Relaxed crystal structures

SrB2O4 (Pbcn), relaxed in PBEsol:
{"group": "Pbcn", "cell": {"a": 11.961, "b": 4.341, "c": 6.573}, "sites": [["Sr", "4c", 0, 0.2627, 0.25], ["B", "8d", 0.1938, 0.8303, 0.1262], ["O", "8d", 0.0896, 0.7353, 0.0936], ["O", "8d", 0.2104, 0.1504, 0.1478]]}

SrIrO3 (Pnma), no spin, relaxed in r2SCAN:
{"group": "Pnma", "cell": {"a": 5.191, "b": 5.63, "c": 9.307}, "sites": [["Sr", "4c", 0.2462, 0.25, 0.0853], ["Ir", "4c", 0.3756, 0.25, 0.7495], ["O", "4c", 0.1228, 0.25, 0.584], ["O", "8d", 0.1238, 0.0099, 0.832]]}
